Relaxed point defects in Mg2AgInSe4 (Pmn21)

Each is one defect in a periodic cell, named by the atoms that it adds and removes. Nearby atoms may have rearranged, and its site needn't be the most stable one. Unless it was free, the lattice is the bulk crystal's, which may come from another functional.

One Se vacancy (Ag6In6Mg12Se23, charge +2), loosely relaxed in r2SCAN:
47
Lattice="0 7.2987 -6.9514 8.5795 0 -6.9514 -8.5795 -7.2987 -6.9514" pbc="T T T"
Se -0.146 -1.263 -18.25
In -0.754 0.917 -17.104
Se 0.061 -5.994 -14.803
Se -2.134 -2.471 -14.839
Se 2.124 -2.373 -14.827
Se -4.137 1.196 -14.695
Se 4.285 1.224 -14.69
Se -0.044 1.336 -14.713
Se 6.398 4.833 -14.724
Mg -2.115 -4.906 -14.045
In -4.267 -1.298 -13.966
Mg 2.166 2.432 -13.937
Ag -0.05 -1.189 -13.817
Mg -2.135 2.525 -13.804
Se -2.039 -4.678 -11.459
Se 4.315 -1.471 -11.351
Se -4.325 -1.364 -11.364
Se 2.161 2.435 -11.358
Se 6.368 2.312 -11.326
Se -2.12 2.533 -11.259
Se -0.03 -1.121 -11.183
Se 4.286 5.988 -11.212
Mg 6.364 4.702 -10.456
Ag -4.021 -6.1 -10.415
Mg -6.521 -2.271 -10.437
Mg -2.155 -2.334 -10.378
Ag 4.179 0.982 -10.378
In 0.007 1.376 -10.391
Mg 2.144 4.827 -10.387
Ag -3.791 0.858 -10.236
Mg 2.168 -1.685 -10.138
Mg -6.279 -4.875 -8.245
Se -2.16 -2.417 -7.84
Se 2.169 -2.43 -7.758
Se 0.054 1.382 -7.78
Se 2.184 4.792 -7.803
Se 4.282 1.186 -7.722
In -4.3 -1.253 -6.991
Ag 0.028 6.098 -7.025
Ag -0.013 -1.115 -6.918
Mg -2.14 2.401 -6.943
In 4.314 -1.261 -6.849
Mg 2.209 2.416 -6.81
Se 0.018 -1.285 -4.269
Se 2.138 2.464 -4.142
In -0.09 1.158 -3.494
Mg -2.112 -2.379 -3.366

One Se vacancy (Ag6In6Mg12Se23, charge -2), relaxed in r2SCAN:
47
Lattice="0 7.2987 -6.9514 8.5795 0 -6.9514 -8.5795 -7.2987 -6.9514" pbc="T T T"
Se 0.043 -1.295 -18.071
In 0.531 1.295 -17.209
Se 4.231 1.267 -14.861
Se -2.175 -2.521 -14.786
Se 2.223 -2.516 -14.782
Se 6.449 4.845 -14.836
Se 0.126 -5.952 -14.702
Se -4.306 1.134 -14.743
Se -0.05 1.34 -14.47
Mg -2.054 -4.899 -13.776
In -4.274 -1.314 -13.831
Ag 0.025 -1.252 -13.839
Mg -2.268 2.434 -13.775
Mg 2.179 2.435 -13.802
Se 6.575 2.407 -11.372
Se 4.289 -1.103 -11.336
Se -2.845 2.457 -11.265
Se 2.201 2.47 -11.265
Se 4.334 5.921 -11.301
Se -1.862 -4.909 -11.24
Se 0.107 -1.447 -11.187
Se -4.284 -1.257 -11.242
In -0.248 1.264 -10.872
Ag -5.462 2.071 -10.945
Mg 2.319 -2.571 -10.551
Ag -4.086 -6.118 -10.477
Mg -6.395 -2.517 -10.452
Mg -2.113 -2.495 -10.441
Mg 2.164 4.838 -10.411
Mg 6.493 4.811 -10.427
Ag 4.374 1.348 -10.265
Se -0.024 1.331 -8.017
Se 2.203 -2.477 -7.911
Se -2.184 -2.461 -7.828
Se 2.18 4.816 -7.82
Se 4.358 1.213 -7.629
Mg -2.138 2.365 -7.053
In 4.316 -1.31 -6.963
In -4.285 -1.164 -7.002
Ag 0.025 -1.097 -6.964
Mg 2.083 2.353 -7.018
Ag 0.017 6.11 -6.806
Mg -6.264 -4.85 -6.719
Se 2.208 2.357 -4.406
Se -0.008 -1.277 -4.254
Mg -2.268 -2.452 -3.549
In 0.083 1.212 -3.43

One Se vacancy (Ag6In6Mg12Se23, charge +1, atomic moments summing to 0.6 μB), relaxed in r2SCAN:
47
Lattice="0 7.2987 -6.9514 8.5795 0 -6.9514 -8.5795 -7.2987 -6.9514" pbc="T T T"
Se -0.073 -1.342 -18.327
In -1.215 0.561 -16.855
Se -2.113 -2.451 -14.869
Se 2.098 -2.348 -14.855
Se 0.036 -5.977 -14.833
Se 4.299 1.231 -14.662
Se 0.034 1.455 -14.695
Se 6.387 4.841 -14.744
Se -4.169 1.26 -14.627
Mg -2.107 -4.854 -13.964
In -4.228 -1.257 -13.974
Ag -0.064 -1.047 -13.862
Mg 2.189 2.449 -13.869
Mg -2.069 2.524 -13.801
Se -1.938 -4.693 -11.46
Se 4.283 -1.511 -11.366
Se -4.305 -1.339 -11.37
Se 6.345 2.292 -11.345
Se 2.202 2.438 -11.293
Se -0.039 -1.128 -11.197
Se -2.109 2.534 -11.246
Se 4.296 5.978 -11.226
Mg -6.509 -2.28 -10.481
Mg 6.44 4.708 -10.518
Ag -4.022 -6.043 -10.417
Mg -2.161 -2.415 -10.426
Ag 4.203 0.923 -10.358
In 0.024 1.357 -10.406
Mg 2.159 4.84 -10.382
Mg 2.131 -1.776 -10.152
Ag -3.807 0.882 -10.214
Mg -6.307 -4.853 -8.243
Se -2.176 -2.413 -7.862
Se 0.073 1.388 -7.784
Se 2.22 4.817 -7.807
Se 2.18 -2.413 -7.743
Se 4.306 1.214 -7.719
Ag 0.035 6.113 -7.055
In -4.316 -1.264 -7.015
Mg -2.12 2.411 -6.957
In 4.318 -1.229 -6.852
Ag -0.035 -1.122 -6.932
Mg 2.226 2.438 -6.821
Se 0.017 -1.289 -4.273
Se 2.15 2.434 -4.151
In -0.1 1.169 -3.513
Mg -2.124 -2.377 -3.379

One Se vacancy (Ag6In6Mg12Se23, charge -1, atomic moments summing to 0.5 μB), loosely relaxed in r2SCAN:
47
Lattice="0 7.2987 -6.9514 8.5795 0 -6.9514 -8.5795 -7.2987 -6.9514" pbc="T T T"
Se 0.042 -1.269 -18.083
In 0.521 1.329 -17.385
Se 4.221 1.251 -14.865
Se -2.177 -2.489 -14.775
Se 2.184 -2.516 -14.752
Se 6.434 4.837 -14.824
Se 0.101 -5.961 -14.703
Se -4.286 1.16 -14.72
Se -0.022 1.34 -14.69
Ag 0.01 -1.172 -13.866
Mg -2.185 2.414 -13.85
Mg 2.133 2.401 -13.855
Mg -2.087 -4.89 -13.828
In -4.283 -1.296 -13.83
Se -1.88 -4.855 -11.288
Se 4.316 -1.226 -11.341
Se -2.437 2.354 -11.258
Se 2.064 2.449 -11.285
Se 6.512 2.429 -11.324
Se 4.307 5.933 -11.313
Se 0.07 -1.328 -11.191
Se -4.322 -1.179 -11.234
Ag -5.314 1.956 -10.936
Ag -4.078 -6.102 -10.46
Mg 2.281 -2.59 -10.537
Mg -2.158 -2.445 -10.461
In -0.135 1.209 -10.499
Mg -6.404 -2.491 -10.424
Ag 4.283 1.265 -10.361
Mg 2.15 4.854 -10.403
Mg 6.473 4.86 -10.413
Se -2.194 -2.464 -7.855
Se 2.193 -2.491 -7.914
Se -0.034 1.316 -7.849
Se 2.177 4.819 -7.822
Se 4.33 1.213 -7.694
In 4.301 -1.29 -6.974
In -4.301 -1.192 -7.014
Mg -2.21 2.396 -6.99
Mg 2.133 2.39 -6.959
Ag 0.013 -1.202 -6.942
Ag 0.01 6.1 -6.815
Mg -6.286 -4.876 -6.75
Se 2.204 2.38 -4.367
Se 0.002 -1.246 -4.245
Mg -2.184 -2.484 -3.528
In 0.058 1.24 -3.423

One Mg vacancy (Ag6In6Mg11Se24, charge -2), relaxed in r2SCAN:
47
Lattice="0 7.2987 -6.9514 8.5795 0 -6.9514 -8.5795 -7.2987 -6.9514" pbc="T T T"
Se 0.012 -1.227 -18.15
In 0.065 1.286 -17.383
Se 2.208 -2.607 -14.769
Se -2.175 -2.465 -14.78
Se -0.019 1.327 -14.756
Se 6.432 4.857 -14.815
Se 0.1 -5.859 -14.739
Se 4.302 1.228 -14.686
Se -4.399 1.269 -14.597
Ag 0.132 -1.241 -13.96
Mg -2.232 2.381 -13.952
Mg -2.074 -4.904 -13.907
In -4.26 -1.157 -13.91
Mg 2.144 2.427 -13.935
Se 2.058 -4.851 -11.466
Se -2.133 -4.885 -11.311
Se -4.283 -1.345 -11.286
Se 4.287 -1.332 -11.326
Se -2.149 2.428 -11.328
Se 2.105 2.467 -11.338
Se 6.467 2.463 -11.333
Se 4.295 5.972 -11.301
Se 0.008 -1.234 -11.226
Mg 2.149 -2.532 -10.482
In -0.023 1.239 -10.456
Mg -2.144 -2.463 -10.44
Ag -4.47 1.227 -10.425
Ag 4.283 1.179 -10.406
Mg 2.136 4.881 -10.403
Mg 6.458 4.877 -10.398
Mg -6.43 -2.447 -10.35
Ag -4.297 -6.113 -10.247
Se -2.167 -2.458 -7.852
Se 2.182 -2.447 -7.87
Se 0.013 1.344 -7.842
Se 2.19 4.856 -7.834
Se 4.303 1.226 -7.729
In -4.372 -1.3 -7.021
In 4.305 -1.256 -6.956
Mg -2.143 2.436 -6.955
Ag -0.009 -1.184 -6.927
Mg 2.163 2.456 -6.928
Ag 0.014 6.262 -6.945
Se 2.105 2.435 -4.375
Se -0.001 -1.209 -4.254
Mg -2.148 -2.443 -3.511
In -0.01 1.268 -3.352

One Mg vacancy (Ag6In6Mg11Se24, charge -1, atomic moments summing to 0.7 μB), relaxed in r2SCAN:
47
Lattice="0 7.2987 -6.9514 8.5795 0 -6.9514 -8.5795 -7.2987 -6.9514" pbc="T T T"
Se 0.019 -1.223 -18.154
In 0.081 1.289 -17.398
Se -2.178 -2.457 -14.771
Se 2.143 -2.549 -14.778
Se 0.016 1.294 -14.766
Se 6.427 4.868 -14.799
Se 0.118 -5.833 -14.74
Se 4.304 1.197 -14.693
Se -4.34 1.275 -14.66
Mg -2.093 -4.917 -13.9
In -4.289 -1.163 -13.895
Ag 0.063 -1.223 -13.925
Mg -2.183 2.385 -13.913
Mg 2.167 2.42 -13.914
Se 2.078 -4.853 -11.502
Se -2.13 -4.887 -11.302
Se -4.286 -1.322 -11.281
Se 4.285 -1.34 -11.318
Se -2.144 2.425 -11.312
Se 2.11 2.464 -11.327
Se 6.465 2.466 -11.328
Se 4.295 5.971 -11.293
Se 0.012 -1.244 -11.221
Mg 2.158 -2.539 -10.465
Mg -6.423 -2.469 -10.403
Mg -2.141 -2.46 -10.442
In -0.013 1.237 -10.445
Ag 4.287 1.177 -10.412
Ag -4.465 1.25 -10.415
Mg 2.133 4.882 -10.408
Mg 6.457 4.876 -10.402
Ag -4.328 -6.116 -10.308
Se -2.163 -2.478 -7.852
Se 2.177 -2.461 -7.862
Se 0.008 1.336 -7.837
Se 2.17 4.88 -7.831
Se 4.297 1.228 -7.736
In -4.338 -1.319 -6.99
In 4.29 -1.249 -6.951
Mg -2.145 2.434 -6.954
Ag -0.002 -1.184 -6.92
Mg 2.154 2.456 -6.949
Ag 0 6.279 -6.94
Se 2.099 2.425 -4.39
Se -0.006 -1.212 -4.251
Mg -2.145 -2.443 -3.493
In -0.024 1.258 -3.368

One In vacancy (Ag6In5Mg12Se24, charge -3), relaxed in r2SCAN:
47
Lattice="0 7.2987 -6.9514 8.5795 0 -6.9514 -8.5795 -7.2987 -6.9514" pbc="T T T"
Se 0.016 -1.132 -18.056
Se -0.011 1.355 -14.859
Se 0.004 -5.979 -14.773
Se -2.165 -2.474 -14.814
Se 2.165 -2.479 -14.822
Se 6.421 4.866 -14.82
Se -4.284 1.226 -14.689
Se 4.287 1.229 -14.694
In -4.237 -1.237 -13.879
Ag 0.008 -1.038 -13.879
Mg -2.05 2.363 -13.923
Mg 2.034 2.363 -13.95
Mg -2.129 -4.838 -13.752
Se -1.96 -4.904 -11.296
Se 1.931 -4.883 -11.309
Se -4.286 -1.305 -11.279
Se 4.289 -1.315 -11.314
Se 6.447 2.447 -11.346
Se -2.144 2.453 -11.304
Se 2.124 2.472 -11.331
Se 4.313 5.964 -11.288
Se 0 -1.248 -11.175
Mg -2.174 -2.582 -10.495
Mg 2.155 -2.573 -10.499
Mg -6.533 -2.391 -10.496
In -0.012 1.23 -10.493
Ag -4.497 1.304 -10.476
Mg 6.574 4.915 -10.474
Ag -4.126 -6.001 -10.445
Ag 4.277 1.187 -10.381
Mg 2.16 4.879 -10.424
Se -2.188 -2.465 -7.858
Se 2.198 -2.46 -7.861
Se 0.009 1.352 -7.85
Se 2.194 4.859 -7.85
Se 4.309 1.226 -7.724
In -4.314 -1.269 -6.993
Ag -0.002 -1.2 -6.957
Mg -2.157 2.438 -6.976
In 4.288 -1.258 -6.933
Mg 2.163 2.447 -6.944
Mg -6.404 -4.857 -6.814
Ag 0.016 6.088 -6.718
Se 2.149 2.425 -4.373
Se 0.01 -1.204 -4.26
Mg -2.146 -2.427 -3.503
In 0.005 1.302 -3.441

One In vacancy (Ag6In5Mg12Se24, charge -2, atomic moments summing to 0.7 μB), relaxed in r2SCAN:
47
Lattice="0 7.2987 -6.9514 8.5795 0 -6.9514 -8.5795 -7.2987 -6.9514" pbc="T T T"
Se 0.002 -1.176 -18.107
Se -0.039 1.375 -14.922
Se 0.033 -5.982 -14.789
Se -2.15 -2.477 -14.795
Se 2.157 -2.462 -14.786
Se 6.432 4.866 -14.814
Se -4.28 1.225 -14.675
Se 4.272 1.24 -14.705
Mg 2.015 2.365 -13.957
In -4.24 -1.248 -13.886
Ag -0.002 -1.001 -13.91
Mg -2.055 2.368 -13.896
Mg -2.09 -4.87 -13.808
Se -2.04 -4.879 -11.287
Se 1.837 -4.93 -11.304
Se -4.262 -1.31 -11.277
Se 4.289 -1.332 -11.309
Se -2.158 2.443 -11.286
Se 6.454 2.429 -11.341
Se 2.118 2.46 -11.339
Se 4.316 5.959 -11.287
Se 0.031 -1.232 -11.215
Mg 2.163 -2.593 -10.501
In -0.007 1.238 -10.462
Ag -4.531 1.302 -10.484
Mg 6.547 4.885 -10.451
Ag -4.192 -6.043 -10.433
Mg -2.102 -2.503 -10.439
Mg -6.501 -2.348 -10.435
Ag 4.274 1.178 -10.378
Mg 2.161 4.866 -10.426
Se 2.199 -2.469 -7.875
Se -2.185 -2.461 -7.835
Se 0.015 1.349 -7.831
Se 2.197 4.858 -7.848
Se 4.324 1.223 -7.709
In -4.308 -1.249 -6.979
Ag 0.017 -1.204 -6.965
Mg -2.161 2.438 -6.975
In 4.291 -1.271 -6.943
Mg 2.177 2.448 -6.946
Mg -6.398 -4.862 -6.818
Ag 0.027 6.115 -6.772
Se 2.171 2.479 -4.36
Se 0.025 -1.205 -4.27
Mg -2.134 -2.423 -3.498
In 0.022 1.29 -3.464

One interstitial Se atom (Ag6In6Mg12Se25, charge -2), loosely relaxed in r2SCAN:
49
Lattice="0 7.2987 -6.9514 8.5795 0 -6.9514 -8.5795 -7.2987 -6.9514" pbc="T T T"
Se -0.139 -1.254 -18.183
In -0.303 1.163 -17.193
Se 6.415 4.8 -14.97
Se 2.125 -2.394 -14.901
Se 0.093 -5.94 -14.786
Se -2.17 -2.516 -14.819
Se -4.291 1.077 -14.842
Se 4.287 1.13 -14.744
Se -0.16 1.337 -14.612
Mg 2.156 2.36 -13.988
Mg -2.053 -4.902 -13.854
In -4.31 -1.319 -13.946
Ag 0.002 -1.204 -13.838
Mg -2.339 2.505 -13.712
Se 6.569 2.509 -11.495
Se -4.281 -1.336 -11.351
Se 2.198 2.5 -11.394
Se 4.231 5.871 -11.393
Se -2.283 -4.84 -11.306
Se 1.761 -5.082 -11.211
Se 0.205 -1.413 -11.198
Se 4.308 -0.688 -11.074
Se -1.795 2.219 -11.123
Mg 2.496 -2.585 -10.656
Ag -4.416 -6.243 -10.516
Mg -6.497 -2.354 -10.474
Mg -2.077 -2.407 -10.463
Ag -4.348 1.25 -10.485
Mg 2.044 4.857 -10.455
In 0.302 1.044 -10.37
Mg 6.367 4.806 -10.441
Ag 4.425 1.738 -10.169
Se 2.244 -2.542 -8.011
Se -2.104 -2.412 -7.93
Se 2.113 4.806 -7.865
Se 0.121 1.214 -7.76
Se 4.344 1.23 -7.592
Mg -2.128 2.359 -7.157
In 4.315 -1.338 -7.061
Ag 0.115 -1.348 -6.914
Mg 2.173 2.424 -6.902
Ag -0.09 6.146 -6.949
Mg -6.259 -4.791 -6.842
In -4.273 -1.358 -6.762
Se -4.298 -3.695 -5.406
Se 2.077 2.492 -4.352
Se -0.101 -1.261 -4.253
Mg -2.431 -2.521 -3.716
In -0.029 1.225 -3.489

One interstitial Se atom (Ag6In6Mg12Se25, charge -1, atomic moments summing to 0.7 μB), relaxed in r2SCAN:
49
Lattice="0 7.2987 -6.9514 8.5795 0 -6.9514 -8.5795 -7.2987 -6.9514" pbc="T T T"
Se -0.125 -1.302 -18.193
In -0.311 1.102 -17.218
Se 2.131 -2.388 -14.883
Se 6.408 4.818 -14.937
Se 0.086 -5.93 -14.787
Se -2.184 -2.508 -14.814
Se 4.29 1.207 -14.837
Se -4.293 1.16 -14.744
Se -0.162 1.34 -14.645
Mg 2.138 2.356 -14.006
Mg -2.076 -4.909 -13.87
In -4.306 -1.287 -13.929
Ag -0.023 -1.187 -13.848
Mg -2.303 2.538 -13.695
Se 6.563 2.454 -11.482
Se 2.184 2.434 -11.401
Se -2.28 -4.872 -11.313
Se -4.279 -1.305 -11.33
Se 4.234 5.866 -11.343
Se 1.75 -5.092 -11.225
Se 0.157 -1.436 -11.206
Se 4.297 -0.746 -11.245
Se -1.765 2.248 -11.139
Mg 2.399 -2.599 -10.593
Ag -4.313 1.345 -10.602
Mg -6.474 -2.382 -10.482
Mg -2.112 -2.446 -10.465
Ag -4.391 -6.244 -10.429
In 0.282 0.997 -10.355
Mg 2.06 4.806 -10.44
Mg 6.377 4.772 -10.436
Ag 4.403 1.661 -10.222
Se 2.227 -2.526 -7.977
Se -2.127 -2.411 -7.913
Se 2.135 4.81 -7.854
Se 0.12 1.217 -7.763
Se 4.341 1.19 -7.65
Mg -2.115 2.372 -7.146
In 4.305 -1.349 -7.002
Ag -0.063 6.156 -6.959
In -4.282 -1.26 -6.946
Ag 0.092 -1.323 -6.896
Mg 2.193 2.416 -6.914
Mg -6.312 -4.763 -6.827
Se -4.294 -3.606 -5.224
Se 2.117 2.469 -4.358
Se -0.063 -1.269 -4.243
Mg -2.337 -2.491 -3.653
In 0.012 1.219 -3.484

One interstitial Ag atom (Ag7In6Mg12Se24, charge +1), relaxed in r2SCAN:
49
Lattice="0 7.2987 -6.9514 8.5795 0 -6.9514 -8.5795 -7.2987 -6.9514" pbc="T T T"
Se -0.01 -1.22 -18.189
In -0.033 1.252 -17.395
Ag 4.302 3.567 -16.192
Se 6.389 4.833 -14.857
Se -0.011 -5.982 -14.805
Se 2.144 -2.474 -14.822
Se -2.177 -2.442 -14.818
Se -0.009 1.339 -14.797
Se -4.3 1.218 -14.696
Se 4.299 1.182 -14.634
Mg -2.141 -4.85 -13.938
In -4.295 -1.256 -13.93
Ag -0.004 -1.174 -13.926
Mg -2.166 2.406 -13.92
Mg 2.123 2.404 -13.887
Se -2.125 -4.85 -11.365
Se 2.098 -4.818 -11.33
Se -4.308 -1.365 -11.325
Se 4.292 -1.39 -11.325
Se -0.088 -1.16 -11.266
Se 6.452 2.44 -11.31
Se -2.154 2.496 -11.324
Se 2.105 2.455 -11.33
Se 4.316 5.988 -11.3
Mg -2.161 -2.454 -10.458
Mg -6.464 -2.436 -10.452
Mg 2.014 -2.346 -10.534
Ag 4.257 1.133 -10.46
Ag -4.295 -6.091 -10.401
Ag -4.344 1.079 -10.427
In -0.03 1.291 -10.434
Mg 2.182 4.866 -10.436
Mg 6.448 4.864 -10.433
Se -2.156 -2.489 -7.884
Se 2.219 -2.465 -7.905
Se 2.171 4.838 -7.873
Se 4.299 1.247 -7.794
Se 0.009 1.333 -7.841
Mg -6.441 -4.889 -6.975
In -4.29 -1.35 -6.992
Ag -0.032 -1.172 -6.986
Mg 2.163 2.436 -6.974
In 4.305 -1.171 -6.918
Mg -2.115 2.408 -6.913
Ag 0.047 6.129 -6.931
Se 2.14 2.466 -4.405
Se 0.105 -1.177 -4.336
Mg -2.005 -2.334 -3.582
In 0.03 1.287 -3.5

One interstitial Mg atom (Ag6In6Mg13Se24, charge +2), relaxed in r2SCAN:
49
Lattice="0 7.2987 -6.9514 8.5795 0 -6.9514 -8.5795 -7.2987 -6.9514" pbc="T T T"
Se 0.001 -1.241 -18.13
In -0.007 1.185 -17.326
Se -4.062 1.083 -14.782
Se 0.023 1.412 -14.765
Se 0.03 -5.859 -14.669
Se -2.075 -2.577 -14.687
Se 2.133 -2.536 -14.679
Se 4.264 1.208 -14.675
Se 6.441 4.86 -14.732
Mg -2.374 -5.086 -14.026
Ag 0.015 -0.999 -13.861
In -4.238 -1.344 -13.833
Mg 2.185 2.434 -13.83
Mg -2.118 2.47 -13.831
Mg 0.013 -3.544 -12.843
Se -1.991 -4.731 -11.435
Se 1.992 -4.744 -11.443
Se 6.452 2.432 -11.266
Se -2.146 2.487 -11.277
Se 2.103 2.464 -11.273
Se -4.331 -1.276 -11.239
Se -0.006 -1.251 -11.169
Se 4.3 -1.336 -11.236
Se 4.343 5.95 -11.241
Ag -4.32 -6.127 -10.495
Ag -4.3 1.226 -10.369
Ag 4.258 1.183 -10.408
In -0.024 1.324 -10.377
Mg 6.467 4.826 -10.368
Mg 2.172 4.885 -10.375
Mg -6.457 -2.419 -10.347
Mg -2.212 -2.354 -10.318
Mg 2.187 -2.377 -10.293
Se 2.124 -2.475 -7.759
Se -2.205 -2.44 -7.783
Se 4.103 1.108 -7.75
Se -0.055 1.287 -7.793
Se 2.199 4.847 -7.795
Mg -6.145 -5.061 -7.083
In 4.278 -1.341 -6.891
In -4.306 -1.239 -6.863
Mg -2.172 2.428 -6.911
Mg 2.059 2.43 -6.902
Ag 0.041 6.152 -6.903
Ag -0.029 -1.187 -6.809
Se 2.128 2.494 -4.317
Se 0.031 -1.194 -4.159
Mg -2.116 -2.394 -3.403
In 0.007 1.283 -3.435

One interstitial In atom (Ag6In7Mg12Se24, charge +3), relaxed in r2SCAN:
49
Lattice="0 7.2987 -6.9514 8.5795 0 -6.9514 -8.5795 -7.2987 -6.9514" pbc="T T T"
Se 0.009 -1.246 -18.15
In -0.002 1.14 -17.275
Se -4.024 1.081 -14.795
Se 0.038 -5.842 -14.681
Se -2.129 -2.603 -14.733
Se 2.215 -2.54 -14.706
Se 4.27 1.222 -14.651
Se 0.032 1.333 -14.716
Se 6.443 4.891 -14.721
In -4.266 -1.337 -13.856
Ag 0.025 -1.095 -13.885
Mg 2.185 2.429 -13.812
Mg -2.099 2.476 -13.827
In 0.011 -3.574 -12.839
Se -1.997 -4.745 -11.417
Se 2.003 -4.748 -11.424
Se -4.332 -1.274 -11.267
Se 6.427 2.425 -11.275
Se -2.149 2.534 -11.284
Se 2.112 2.479 -11.267
Se 4.347 5.952 -11.253
Se 4.295 -1.332 -11.221
Se -0.017 -1.222 -11.135
Ag -4.481 -6.19 -10.448
Mg -6.45 -2.407 -10.372
Ag 4.243 1.179 -10.404
In -0.028 1.398 -10.372
Mg 6.469 4.821 -10.422
Mg 2.175 4.9 -10.387
Mg -2.233 -2.327 -10.295
Mg 2.191 -2.343 -10.257
Ag -4.124 1.137 -10.291
Se -2.183 -2.44 -7.777
Se 4.068 1.094 -7.759
Se -0.071 1.288 -7.799
Se 2.179 4.865 -7.812
Se 2.099 -2.489 -7.741
Mg -6.101 -5.071 -7.103
Mg 6.17 2.175 -7.1
In 4.256 -1.347 -6.898
Mg 2.043 2.443 -6.934
Mg -2.166 2.457 -6.917
Ag 0.044 6.17 -6.92
In -4.252 -1.213 -6.834
Ag -0.028 -1.166 -6.793
Se 2.113 2.522 -4.351
Se 0.031 -1.178 -4.153
In -0.001 1.304 -3.491
Mg -2.117 -2.357 -3.381

One interstitial In atom (Ag6In7Mg12Se24, charge +1), relaxed in r2SCAN:
49
Lattice="0 7.2987 -6.9514 8.5795 0 -6.9514 -8.5795 -7.2987 -6.9514" pbc="T T T"
Se 0.012 -1.239 -18.139
In -0.045 1.231 -17.387
In 4.294 3.494 -16.312
Se -0.024 -5.956 -14.81
Se -2.169 -2.466 -14.842
Se 2.144 -2.504 -14.795
Se 0.013 1.326 -14.793
Se 6.5 4.946 -14.774
Se -4.286 1.206 -14.684
Se 4.296 1.165 -14.663
In -4.285 -1.282 -13.971
Ag -0.009 -1.193 -13.954
Mg -2.151 -4.855 -13.91
Mg -2.14 2.404 -13.948
Mg 2.112 2.444 -13.885
Se 2.052 -4.834 -11.352
Se -4.31 -1.471 -11.374
Se -2.094 2.502 -11.367
Se -2.14 -4.869 -11.337
Se 4.281 -1.384 -11.297
Se -0.119 -1.156 -11.286
Se 6.453 2.43 -11.332
Se 2.147 2.45 -11.334
Se 4.322 5.978 -11.314
Mg 1.949 -2.33 -10.506
Ag -4.332 0.93 -10.517
In 0.002 1.298 -10.456
Mg 6.448 4.846 -10.456
Mg 2.187 4.869 -10.453
Ag -4.318 -6.119 -10.386
Mg -6.46 -2.465 -10.411
Mg -2.162 -2.47 -10.433
Ag 4.287 1.131 -10.431
Se -2.165 -2.482 -7.869
Se 0.005 1.386 -7.868
Se 2.159 4.855 -7.892
Se 2.091 -2.37 -7.833
Se 4.291 1.262 -7.779
Mg -6.443 -4.918 -6.985
In -4.306 -1.35 -6.953
Ag -0.113 -1.09 -6.968
Mg 2.158 2.459 -6.971
In 4.294 -1.168 -6.936
Mg -2.103 2.462 -6.928
Ag 0.117 6.203 -6.858
Se 2.14 2.459 -4.404
Se 0.11 -1.16 -4.332
Mg -1.965 -2.303 -3.54
In 0.029 1.299 -3.495

One interstitial In atom (Ag6In7Mg12Se24, charge +2, atomic moments summing to 0.7 μB), relaxed in r2SCAN:
49
Lattice="0 7.2987 -6.9514 8.5795 0 -6.9514 -8.5795 -7.2987 -6.9514" pbc="T T T"
Se -0.025 -1.233 -18.178
In -0.076 1.229 -17.385
In 4.305 3.544 -16.325
Se 6.39 4.841 -14.873
Se -0.023 -5.995 -14.804
Se -2.199 -2.463 -14.817
Se 2.128 -2.482 -14.791
Se -0.012 1.329 -14.794
Se -4.305 1.204 -14.684
Se 4.305 1.192 -14.633
Ag -0.037 -1.188 -13.969
Mg -2.139 -4.856 -13.918
In -4.309 -1.271 -13.934
Mg -2.172 2.389 -13.944
Mg 2.088 2.389 -13.852
Se -2.145 -4.847 -11.348
Se 2.045 -4.804 -11.336
Se -4.331 -1.376 -11.323
Se 4.286 -1.427 -11.29
Se -0.179 -1.111 -11.304
Se 2.145 2.438 -11.316
Se 6.457 2.407 -11.296
Se -2.099 2.549 -11.337
Se 4.336 5.978 -11.293
Mg 1.884 -2.296 -10.595
Ag -4.333 1.049 -10.502
Ag -4.299 -6.112 -10.385
Mg -2.193 -2.457 -10.435
Mg -6.482 -2.428 -10.421
Ag 4.279 1.107 -10.432
In -0.001 1.31 -10.419
Mg 2.22 4.849 -10.419
Mg 6.448 4.832 -10.424
Se -2.142 -2.487 -7.861
Se 2.216 -2.46 -7.925
Se 2.152 4.834 -7.866
Se 0.033 1.34 -7.838
Se 4.3 1.255 -7.787
Mg -6.45 -4.913 -6.992
In -4.296 -1.376 -6.991
Ag -0.034 -1.153 -6.999
In 4.304 -1.131 -6.887
Mg -2.071 2.395 -6.875
Mg 2.175 2.448 -6.946
Ag 0.068 6.149 -6.902
Se 0.201 -1.138 -4.37
Se 2.167 2.487 -4.385
Mg -1.891 -2.249 -3.632
In 0.066 1.313 -3.491

Se in place of one Ag atom (Ag5In6Mg12Se25, charge +3), relaxed in r2SCAN:
48
Lattice="0 7.2987 -6.9514 8.5795 0 -6.9514 -8.5795 -7.2987 -6.9514" pbc="T T T"
Se 0.004 -1.245 -18.169
In -0.008 1.216 -17.481
Se 0.004 -5.977 -14.779
Se 6.423 4.857 -14.786
Se -2.166 -2.406 -14.711
Se 2.19 -2.372 -14.742
Se -4.314 1.251 -14.744
Se 0.002 1.311 -14.747
Se 4.343 1.265 -14.691
Mg -2.139 -4.998 -13.855
Se -0.003 -1.215 -13.895
Mg 2.253 2.477 -13.856
In -4.434 -1.141 -13.817
Mg -2.245 2.44 -13.843
Se 0.009 -1.191 -11.36
Se -2.148 -4.896 -11.291
Se 2.122 -4.876 -11.324
Se -4.304 -1.3 -11.252
Se 4.321 -1.314 -11.273
Se 6.46 2.432 -11.301
Se -2.177 2.472 -11.307
Se 2.178 2.464 -11.312
Se 4.306 5.942 -11.318
Ag -4.357 -6.18 -10.457
Mg -2.215 -2.499 -10.475
Mg -6.463 -2.45 -10.5
Mg 6.448 4.849 -10.513
Mg 2.241 -2.496 -10.447
Ag -4.313 1.19 -10.366
Ag 4.307 1.182 -10.361
In 0.001 1.479 -10.425
Mg 2.151 4.906 -10.445
Se -2.182 -2.5 -7.903
Se 2.13 -2.459 -7.899
Se 0.006 1.283 -7.861
Se 2.207 4.821 -7.856
Se 4.289 1.224 -7.73
In 4.288 -1.258 -6.971
Ag 0.027 6.091 -6.964
Mg -6.461 -4.935 -6.932
Ag -0.023 -1.21 -6.939
In -4.126 -1.129 -6.867
Mg 2.15 2.398 -6.933
Mg -2.094 2.462 -6.928
Se 2.112 2.447 -4.357
Se 0.011 -1.232 -4.295
In -0.005 1.229 -3.486
Mg -2.105 -2.398 -3.442
